Relaxed structures: amorphous Ge70Ta15Zn15 oxide

A learned potential made each cell by melting and quenching, and DFT then relaxed it at 0 K.

A cell of the glass, with its volume free (Ge24O68Ta6Zn5), relaxed in r2SCAN+rVV10:
103
Lattice="11.3005 0 0 0 11.3005 0 0 0 11.3005" pbc="T T T"
O 6.986 5.108 0.105
O 6.896 11.059 0.153
O 9.245 1.615 0.259
O 1.357 8.731 0.53
Ge 3.25 0.951 0.593
O 4.13 5.751 0.569
Ge 9.037 7.393 1.138
O 8.443 9.055 1.092
O 3.279 2.336 1.656
Ge 7.629 4.781 1.7
O 10.651 7.146 1.716
O 3.345 10.842 1.686
O 9.067 3.812 1.754
O 8.879 0.005 1.941
Ge 0.919 7.835 1.931
Ge 9.309 2.039 1.973
Ge 3.669 6.56 2.029
O 1.929 6.416 2.06
O 4.019 8.278 2.06
O 8 6.445 2.172
O 11.037 1.857 2.309
O 6.262 9.846 2.646
Ge 8.091 9.882 2.716
O 6.464 4.098 2.827
Ta 4.412 9.892 2.91
Ge 3.502 2.001 3.389
O 1.052 8.835 3.391
O 4.685 0.671 3.538
O 8.187 1.999 3.475
O 4.526 6.081 3.468
Zn 6.56 0.874 3.722
O 1.29 3.942 3.717
O 9.222 8.916 3.723
Ge 0.481 2.356 3.786
O 1.976 1.403 4.066
O 4.106 3.442 4.145
Ge 5.361 4.663 4.058
O 7.85 10.782 4.313
O 3.74 9.492 4.623
O 1.929 6.586 4.8
O 10.454 2.363 4.929
Ge 1.1 8.134 4.992
Ge 1.327 4.994 5.104
Ge 8.454 2.125 5.264
Ta 9.369 10.019 5.32
O 11.222 10.71 5.367
O 6.554 1.841 5.451
O 10.911 5.095 5.501
O 6.045 5.026 5.628
O 10.749 8.046 5.7
O 8.671 6.31 5.769
O 8.958 0.648 6.151
O 8.515 3.558 6.25
O 1.898 8.879 6.342
Ge 3.529 9.878 6.388
O 5.081 10.812 6.367
O 3.944 2.194 6.455
O 2.129 4.292 6.532
Ge 10.311 6.474 6.491
Ge 5.387 1.205 6.619
Zn 10.432 3.365 6.608
Ge 0.753 0.059 6.785
O 0.915 1.84 6.843
O 8.551 9.39 6.815
Ta 7.413 5.492 6.926
O 2.49 11.208 6.997
Ge 2.47 2.638 7.219
O 0.74 6.357 7.437
O 6.818 7.047 7.68
O 3.843 8.769 7.806
Zn 8.77 0.026 7.937
O 9.421 6.078 8.048
O 10.81 10.927 8.011
O 6 1.462 8.198
O 11.122 3.874 8.224
Zn 1.846 7.94 8.214
Zn 7.524 8.688 8.392
O 7.438 4.375 8.535
Ta 1.245 4.892 8.669
O 2.437 3.325 8.836
O 10.938 7.988 9.014
O 6.099 10.078 9.057
O 1.354 9.656 9.23
O 2.71 6.339 9.256
Ge 4.725 9.054 9.328
Ge 10.761 9.698 9.365
O 8.205 0.755 9.546
O 4.932 4.67 9.498
O 8.897 9.665 9.475
Ge 10.169 6.526 9.604
O 5.266 7.506 9.946
Ta 6.242 0.827 9.996
Ge 6.542 4.165 10.003
Ge 4.218 6.115 10.15
O 0.216 5.564 10.168
O 3.692 9.602 10.613
O 4.445 0.96 10.653
O 6.561 2.565 10.681
O 8.937 6.869 10.76
Ge 1.996 9.993 10.829
O 10.697 10.47 10.955
O 1.783 0.424 11.101
Ta 8.835 11.074 11.202

A cell of the glass, with its volume free (Ge24O63Ta4Zn5), relaxed in r2SCAN+rVV10:
96
Lattice="11.163 0 0 0 11.163 0 0 0 11.163" pbc="T T T"
Ge 2.094 2.624 0.065
O 6.995 1.635 0.208
O 9.824 6.21 0.302
O 6.931 6.999 0.318
O 0.077 8.909 0.32
O 1.713 7.034 0.42
O 6.053 10.288 0.408
Ge 7.545 0.042 0.653
O 4.105 8.538 0.672
O 0.614 2.255 0.887
O 3.539 2.528 1.045
Zn 3.481 6.622 1.097
Ge 8.416 6.676 1.236
Ta 11.147 7.154 1.416
Zn 10.128 10.103 1.493
Ge 5.011 9.635 1.672
O 9.359 8.012 1.998
O 8.314 10.65 2.11
O 9.426 2.916 2.175
O 0.088 5.459 2.284
O 4.857 6.172 2.299
O 3.94 10.759 2.43
Ge 11.002 2.131 2.465
O 7.967 5.526 2.485
Ge 3.375 2.947 2.747
O 10.92 0.4 2.762
O 2.579 4.508 2.833
O 0.845 8.02 2.894
O 5.96 8.809 2.931
Ge 8.722 4.135 3.217
O 2.482 1.589 3.46
O 4.88 3.094 3.52
Ge 5.069 7.3 3.546
O 6.319 0.719 3.584
Ge 1.008 4.797 3.605
Zn 7.257 10.256 3.735
O 0.482 3.11 3.803
Ge 3.343 0.145 3.982
O 3.453 7.908 4.028
O 7.49 3.374 4.144
O 9.826 4.725 4.507
Ta 1.664 8.063 4.633
O 2.098 10.212 4.578
Zn 0.256 11.085 4.638
Ta 6.125 2.208 4.678
O 1.28 6.134 4.725
O 6.01 6.998 4.957
O 8.91 7.326 4.994
O 11.081 9.125 5.009
O 4.299 0.765 5.352
O 8.378 10.079 5.372
Ge 9.533 8.776 5.718
O 10.305 0.919 5.821
Ge 9.315 5.792 5.77
O 5.138 9.584 5.821
O 7.284 1.361 6.035
Ge 8.732 0.499 6.338
O 5.395 3.241 6.262
Ge 5.593 7.992 6.369
O 1.92 7.974 6.582
O 7.933 5.246 6.709
O 10.617 6.134 6.914
Ta 4.348 10.881 7.133
O 4.442 6.971 7.158
O 7.069 7.945 7.313
O 9.804 8.808 7.444
O 2.506 11.043 7.629
Ge 2.825 7.112 7.785
Ge 5.563 2.806 7.905
O 5.182 1.087 8.037
Ge 7.501 6.383 7.984
O 8.538 0.189 8.067
O 2.548 5.418 8.168
Ge 10.273 7.297 8.21
O 4.878 9.619 8.379
O 7.142 2.969 8.637
O 6.209 5.738 8.93
O 11.152 0.099 9.014
O 4.441 3.436 9.1
O 8.859 6.691 9.051
O 0.538 7.548 9.102
Ge 1.709 0.152 9.175
Ge 9.544 0.599 9.415
O 2.976 7.804 9.408
Ge 3.375 4.721 9.536
O 2.31 1.637 9.805
O 9.374 2.275 9.981
Zn 4.336 9.127 10.049
Ge 7.706 2.81 10.278
O 2.218 10.034 10.272
Ge 1.455 8.388 10.37
O 2.049 4.246 10.572
Ge 6.211 5.605 10.673
O 4.422 5.58 10.781
O 8.965 10.778 10.786
O 7.289 4.295 11.134

A cell of the glass, with its volume free (Ge24O68Ta6Zn5), relaxed in r2SCAN+rVV10:
103
Lattice="11.3918 0 0 0 11.3918 0 0 0 11.3918" pbc="T T T"
O 5.905 4.043 0.148
Ta 7.104 5.431 0.129
Zn 1.719 5.131 0.232
O 8.626 4.26 0.343
O 1.249 8.43 0.37
O 2.559 10.746 0.698
O 1.37 1.907 0.877
Ge 5.191 8.089 0.942
Ge 2.91 1.047 1.019
O 11.267 4.06 1.012
O 4.323 2.217 1.186
O 7.646 6.423 1.714
Ge 8.905 7.65 1.712
O 6.398 9.082 1.729
O 1.63 6.33 1.765
O 10.977 9.521 1.784
Ge 0.513 7.932 1.885
Ge 0.786 2.997 2.075
O 10.456 6.907 2.088
O 4.061 7.61 2.185
O 4.508 4.933 2.393
O 2.825 1.017 2.859
Zn 4.722 3.11 2.944
O 2.004 4.056 2.872
Ta 3.187 6.067 2.857
O 8.574 8.921 2.909
O 9.563 0.376 3.029
Ge 9.918 10.087 3.041
O 4.388 10.073 3.182
O 1.437 8.301 3.409
Ge 6.077 9.572 3.399
O 0.31 2.492 3.708
O 6.315 2.383 3.795
Ge 3.457 11.272 3.994
O 6.827 10.966 4.171
Zn 10.536 1.054 4.441
O 6.104 8.25 4.545
O 3.674 3.209 4.645
Ge 1.837 3.312 4.582
O 10.81 9.848 4.56
O 2.998 6.08 4.723
O 2.126 10.685 4.966
Ta 6.519 1.216 5.12
Ta 1.074 9.059 5.104
O 4.481 0.693 5.186
O 1.165 4.587 5.598
O 0.144 7.291 5.695
O 1.959 1.977 5.775
O 8.674 8.687 5.828
O 8.227 1.629 5.857
Ge 6.999 8.458 6.046
O 2.452 8.092 6.07
Ge 3.744 2.198 6.245
Ta 1.767 6.298 6.221
O 10.817 1.006 6.316
Zn 9.801 7.426 6.5
O 5.597 2.127 6.692
Zn 1.309 0.435 6.751
O 10.063 3.602 6.838
O 6.312 9.865 6.909
Ge 9.519 1.938 7.011
O 6.597 7.05 7.04
O 0.566 9.983 6.976
O 3.777 3.729 7.256
O 3.142 0.985 7.596
O 7.026 4.16 7.564
O 9.052 6.014 7.62
O 0.301 5.931 7.847
Ge 5.389 3.584 7.958
O 2.658 6.268 8.045
Ge 10.303 4.824 8.061
Ge 7.232 5.827 8.11
O 4.499 8.366 8.479
O 8.985 1.375 8.576
Ge 5.779 9.566 8.556
Ge 11.359 9.686 8.569
O 9.783 8.886 8.722
O 5.312 5.496 8.754
Ge 4.153 6.756 9.058
Ge 3.722 0.477 9.159
O 1.11 8.489 9.208
O 5.318 11.132 9.171
Ge 1.305 6.696 9.312
O 5.222 2.62 9.424
O 2.584 10.513 9.357
O 11.287 11.236 9.411
O 10.366 3.825 9.474
O 7.05 8.815 9.501
O 7.721 5.903 9.799
Ge 9.795 0.654 9.961
Ge 8.648 9.155 10.096
O 2.931 7.136 10.308
O 0.396 5.899 10.493
O 3.33 1.471 10.556
O 8.746 10.818 10.626
O 3.176 4.323 10.785
Ta 2.587 9.32 10.836
Ge 4.418 3.139 10.97
O 10.058 1.802 11.234
Ge 10.076 3.561 11.178
O 4.426 9.164 11.187
O 5.663 6.802 11.278
O 8.984 8.051 11.375

A cell of the glass, with its volume free (Ge24O64Ta4Zn6), relaxed in r2SCAN+rVV10:
98
Lattice="11.2455 0 0 0 11.2455 0 0 0 11.2455" pbc="T T T"
O 9.054 0.449 0.035
Ge 6.86 0.998 0.136
Ta 1.389 2.059 0.174
Ge 8.91 7.241 0.23
O 0.079 9.818 0.201
Ta 4.279 10.835 0.198
O 8.548 8.94 0.383
O 6.241 10.665 0.532
O 0.754 3.74 1.007
O 4.982 6.845 1.019
O 3.147 2.728 1.06
O 3.873 9.378 1.388
O 7.495 1.835 1.644
O 0.846 0.936 1.731
O 9.776 6.833 1.712
Ge 0.326 10.454 1.851
O 7.248 4.752 1.97
Zn 9.224 0.931 2.115
Ge 6.156 6.148 2.109
O 3.722 0.474 2.258
O 2.687 5.619 2.28
O 5.105 3.142 2.509
Ge 1.414 4.403 2.479
O 7.24 7.482 2.46
O 10.032 10.557 2.596
Ge 6.815 3.192 2.651
O 1.554 9.695 2.837
Ge 3.66 2.187 2.876
Ge 3.265 10.08 2.901
Ge 8.815 7.135 3.158
O 10.1 2.24 3.289
O 2.052 2.981 3.352
O 0.281 5.18 3.548
O 5.281 5.794 3.583
Ge 3.583 6.152 3.705
Zn 0.607 1.562 3.754
O 3.431 7.852 4.063
O 7.508 2.941 4.217
O 8.824 5.686 4.151
O 9.374 8.384 4.243
O 4.024 10.248 4.483
O 4.052 1.933 4.615
Ge 9.139 2.539 4.732
Ge 10.382 5.259 4.854
O 2.946 5.179 4.989
O 1.477 0.68 5.117
Ge 3.568 8.906 5.532
O 9.12 1.07 5.646
O 10.047 3.744 5.66
Ge 2.925 1.3 5.84
Ge 9.839 8.04 5.903
O 10.818 6.553 5.959
O 1.902 8.963 5.995
Ge 3.613 4.314 6.34
O 5.348 4.199 6.396
O 10.635 9.43 6.584
O 2.546 2.925 6.689
O 4.426 8.296 6.918
O 6.984 2.128 6.999
O 8.508 7.928 7.03
O 3.649 0.317 7.053
Ge 8.324 1.03 7.217
Ge 0.944 9.466 7.37
O 7.673 10.677 7.357
O 3.04 5.249 7.707
Ge 6.132 3.413 7.774
Zn 3.212 7.099 7.892
Ge 8.244 9.237 8.197
O 9.556 1.616 8.319
O 1.275 7.874 8.345
Zn 1.888 3.846 8.467
O 1.163 10.717 8.474
O 7.209 4.553 8.58
Zn 5.283 8.842 8.727
Zn 2.898 0.146 8.798
O 4.803 2.948 8.831
O 9.675 9.79 9.129
O 0.735 5.148 9.274
O 7.038 8.677 9.254
O 4.204 7.402 9.543
O 4.299 10.225 9.692
Ta 0.721 6.841 9.841
O 7.441 1.695 9.892
O 2.457 2.671 9.857
Ge 9.296 1.97 10.02
Ge 7.538 4.522 10.31
O 10.19 7.154 10.267
O 11.048 1.893 10.459
O 9.031 3.646 10.636
Ta 4.294 3.233 10.674
O 3.57 4.962 10.711
Ge 9.668 10.038 10.853
O 2.565 0.427 10.997
O 6.043 3.935 11.042
O 7.64 6.171 10.95
Ge 3.762 6.656 11.035
O 5.094 1.471 11.235
O 2.027 7.115 11.175

A cell of the glass, with its volume free (Ge24O68Ta6Zn5), relaxed in r2SCAN+rVV10:
103
Lattice="11.5088 0 0 0 11.5088 0 0 0 11.5088" pbc="T T T"
O 1.195 9.873 0.105
O 4.309 2.739 0.171
O 3.936 9.555 0.239
O 9.109 0.425 0.282
O 0.183 7.409 0.276
O 7.165 9.217 0.329
Zn 8.784 10.054 0.426
O 1.705 2.08 0.599
O 7.066 2.154 0.963
O 5.671 7.059 1.064
Ge 2.5 9.814 1.244
Ta 1.566 6.601 1.305
O 3.3 5.708 1.416
Ge 5.475 2.598 1.477
O 11.492 11.482 1.853
O 2.573 11.355 2.041
Ge 1.257 1.184 2.07
O 2.198 8.244 2.065
O 5.61 4.123 2.319
O 9.227 9.849 2.437
O 0.717 5.532 2.483
O 5.035 1.294 2.55
O 0.078 2.585 2.601
Ge 5.971 7.798 2.629
Ge 4.405 5.32 2.686
O 5.163 9.343 2.853
Ge 10.134 11.3 2.92
O 7.646 7.643 3.031
O 9.174 1.248 3.056
O 2.311 1.955 3.384
Zn 1.452 3.842 3.362
O 10.456 7.43 3.451
O 5.122 6.594 3.606
Ge 9.095 8.433 3.598
Ge 10.157 2.589 3.722
O 9.383 4.105 3.659
Zn 10.507 5.595 3.722
Ge 3.868 1.264 3.844
O 3.305 4.536 3.898
Ge 4.769 9.883 4.476
O 10.746 10.793 4.481
O 3.667 11.217 4.593
O 0.425 4.437 4.87
O 6.332 10.427 5.036
O 4.493 2.31 5.135
O 4.042 8.506 5.226
O 10.779 1.953 5.267
O 8.836 8.941 5.277
Ge 3.903 3.915 5.465
Ge 10.278 0.351 5.814
O 2.063 6.403 5.798
O 8.52 0.619 5.861
O 5.203 4.899 6.051
O 6.555 7.438 6.121
Ge 2.923 7.808 6.357
Ge 7.128 11.248 6.351
O 2.572 3.677 6.595
Ta 0.909 4.992 6.556
O 10.871 6.166 6.62
Ge 7.888 8.446 6.65
O 1.842 9.053 6.881
Ge 5.524 6.334 7.007
O 6.103 0.948 7.074
O 10.889 11.203 7.25
O 2.311 0.478 7.415
O 11.271 3.571 7.539
O 7.464 9.939 7.485
O 4.044 7.101 7.578
Zn 2.938 2.145 7.866
O 8.745 7.65 7.939
Ge 2.109 10.403 7.997
Ge 10.162 6.678 8.101
O 7.846 3.263 8.197
Ge 6.531 2.066 8.325
O 6.521 5.719 8.302
O 1.555 5.537 8.369
O 4.879 2.735 8.546
Ta 10.08 3.191 8.906
O 9.489 5.186 8.862
O 3.595 9.922 8.875
Zn 10.321 11.103 9.014
O 11.278 7.449 9.138
O 0.792 10.095 9.118
O 9.561 1.396 9.254
Ta 7.578 4.969 9.631
O 2.684 3.054 9.671
Ge 2.501 5.888 9.732
O 6.862 1.109 9.789
O 4.125 5.292 9.889
O 5.404 8.007 9.886
Ge 4.484 3.565 10.122
O 11.403 3.159 10.227
Ge 3.881 8.81 10.168
O 2.494 7.593 10.295
O 6.262 3.917 10.429
Ta 0.138 8.82 10.444
O 10.007 9.707 10.434
O 8.835 3.546 10.605
O 7.672 6.503 10.703
Ge 1.465 3.288 10.925
Ta 8.157 1.745 11.012
O 1.592 5.108 11.154
Ge 6.54 7.774 11.215

A cell of the glass, with its volume free (Ge24O63Ta4Zn5), relaxed in r2SCAN+rVV10:
96
Lattice="11.3905 0 0 0 11.3905 0 0 0 11.3905" pbc="T T T"
O 10.719 0.255 0.282
O 4.039 8.125 0.286
O 2.209 10.558 0.524
O 1.421 7.604 0.698
Ge 1.488 5.918 1.105
O 8.106 0.03 1.523
O 9.077 7.277 1.473
O 6.061 9.443 1.474
O 1.488 2.385 1.586
Ta 9.893 0.5 1.838
Ge 4.664 8.444 1.891
O 2.914 5.463 2.06
O 0.093 5.587 2.132
Ge 6.867 10.597 2.479
O 5.944 0.663 2.691
O 10.294 2.218 2.657
Ge 10.14 6.56 2.666
O 5.256 7.024 2.731
O 3.393 9.256 2.764
O 4.1 2.79 2.901
O 10.34 10.442 2.884
Ge 0.597 2.593 3.063
Ge 3.172 4.241 3.293
O 9.211 5.37 3.549
Ge 4.846 1.465 3.738
O 10.677 7.902 3.663
O 7.844 9.651 3.699
O 1.58 3.79 3.944
O 0.731 1.187 4.113
Ge 9.69 9.288 4.118
O 3.58 0.31 4.21
Ge 4.784 6.629 4.388
O 5.432 9.609 4.382
O 4.251 4.969 4.503
Ta 3.473 9.443 4.702
O 7.723 3.587 4.945
O 3.37 7.576 4.869
Ge 2.011 0.599 5.071
Ge 9.166 4.569 5.077
O 1.77 10.256 5.145
O 5.645 1.814 5.249
Ge 6.845 8.802 5.177
O 8.594 8.04 5.257
O 6.143 7.154 5.386
O 10.058 10.248 5.529
O 10.541 3.567 5.596
O 8.284 0.856 5.681
Ge 7.334 2.279 6.028
O 2.644 1.572 6.402
O 9.092 5.599 6.475
O 7.193 9.887 6.536
O 3.877 9.579 6.613
Ge 8.744 10.792 6.567
Ge 9.206 7.294 6.798
Zn 4.569 1.824 6.968
Ge 10.47 3.133 7.321
O 10.702 7.881 7.333
O 6.307 2.569 7.427
O 0.257 1.838 7.472
O 8.762 2.696 7.555
O 7.96 7.637 8.044
O 4.925 0.095 8.119
Ge 3.527 10.35 8.096
Ge 1.863 1.643 8.2
O 9.314 10.561 8.194
O 7.228 4.889 8.344
O 2.044 11.264 8.316
O 3.444 2.525 8.544
O 10.922 4.285 8.564
O 5.274 7.007 8.835
Zn 10.729 9.034 8.81
Ge 6.879 6.465 8.907
Ta 7.344 3.11 9.089
Zn 8.063 9.452 9.186
O 7.29 1.162 9.515
O 3.497 9.296 9.486
Ge 5.902 0.147 9.651
O 0.789 9.462 9.925
O 1.435 1.776 10.005
O 5.705 3.362 10.021
O 6.385 9.897 9.956
Zn 5.19 8.354 10.121
Ge 4.208 2.493 10.205
Ge 10.304 4.318 10.227
O 8.676 3.647 10.285
O 9.43 8.701 10.351
Zn 0.887 0.02 10.645
O 10.251 6.013 10.636
O 7.397 6.751 10.612
O 4.658 0.839 10.685
Ta 2.233 9.004 11.046
O 1.413 4.932 11.068
Ge 9.035 7.187 11.103
Ge 1.436 3.111 11.338
O 11.018 3.153 11.283
O 3.244 3.223 11.383
